Relaxed structures from a DFT study of ZrCl4 adsorbed on amorphous HfO2 with 6.7 F per nm²

They can include metastable forms and reference structures, such as a clean host or a free molecule. Learned potentials proposed many of the starting structures, and made any amorphous part.

A slab (Cl4F8H6Hf28O55Zr), relaxed in r2SCAN+rVV10 with the first 49 atoms held:
102
Lattice="11.0452 0 0 -0.3012 10.8186 0 0 0 34" pbc="T T F"
H 3.936 6.808 5
O 4.146 7.473 5.655
H 0.503 1.544 6.021
H 2.618 3.776 6.006
O 1.034 0.885 6.479
O 1.971 3.436 6.627
H 6.892 8.544 6.691
O 1.544 9.102 6.869
O 9.528 8.735 7.066
Hf 3.057 7.979 7.209
H 4.377 10.627 7.22
O 2.018 6.307 7.3
O 4.565 9.685 7.311
O 6.901 8.257 7.61
Hf -0.088 9.996 7.559
O 10.165 4.413 7.75
Hf 2.333 1.742 7.914
O 4.261 1.958 7.916
Hf 1.026 4.792 7.981
H 6.879 6.044 7.958
O 9.872 0.572 8.287
O 6.962 5.309 8.578
O 7.571 2.533 8.751
Hf 8.725 8.243 8.782
O 1.72 0.124 8.932
Hf 5.617 9.168 9.042
O 1.548 3.061 9.13
Hf 8.717 4.309 9.109
O 3.958 7.954 9.117
Hf 5.618 2.347 9.356
O 9.403 6.454 9.389
O 10.53 9.066 9.431
O 5.564 0.263 9.567
Hf 8.797 1.012 9.78
O 7.66 9.826 9.836
O 0.983 5.385 9.872
O 5.046 4.194 9.951
O 6.887 7.56 9.973
O 9.74 2.813 10.215
Hf 6.206 5.764 10.69
O 1.466 8.172 10.661
Hf 0.733 10.249 10.7
Hf -0.152 6.857 10.828
Hf 0.517 3.438 10.92
O 7.726 4.499 10.956
O 4.279 2.079 11.061
O 6.846 1.814 11.203
Hf 3.387 7.977 11.179
O 5.192 9.052 11.168
O 9.982 0.19 11.251
O 1.008 1.506 11.364
O 4.183 6.152 11.358
O 10.29 5.037 11.61
O 2.799 10.201 11.595
Hf 5.126 0.316 11.672
Hf 7.388 8.7 11.732
Hf 4.021 3.976 11.791
O 9.41 8.127 11.788
O 2.036 4.142 12.193
O 6.881 6.83 12.376
O 6.68 10.457 12.51
Hf 7.395 3.184 12.605
O 5.777 4.374 12.617
O 0.43 9.903 12.712
O 0.384 6.861 12.923
Hf 10.774 1.076 12.998
O 2.954 8.102 13.223
O 8.826 1.771 13.266
O -0.026 3.147 13.265
O 3.791 2.838 13.534
O 4.393 0.244 13.634
Hf 10.28 5.133 13.595
Hf 2.222 10.098 13.72
O 8.291 4.739 13.765
Hf 10.133 8.603 13.752
O 7.892 8.687 13.879
Hf 7.865 0.192 14.141
O 1.578 1.174 14.066
O 6.5 1.869 14.147
Hf 1.924 3.355 14.143
Hf 7.479 6.62 14.253
O 9.561 10.523 14.334
O 3.298 5.277 14.448
Hf 1.884 6.864 14.411
O 9.478 6.827 14.608
F 5.457 7.176 14.622
O 0.826 5.044 14.842
O 0.919 8.631 14.838
Hf 4.673 1.798 14.962
F 5.234 3.779 15.596
F 6.415 10.423 15.735
F 2.888 2.701 15.874
Hf 4.601 5.7 15.87
F 6.765 5.712 15.958
F 3.077 7.185 16.076
Cl 3.165 10.431 16.235
F 5.49 1.504 16.92
F 4.03 5.2 17.599
Cl 5.597 8.028 17.62
Zr 5.486 10.436 17.731
Cl 7.928 0.089 18.544
Cl 4.191 10.741 19.633
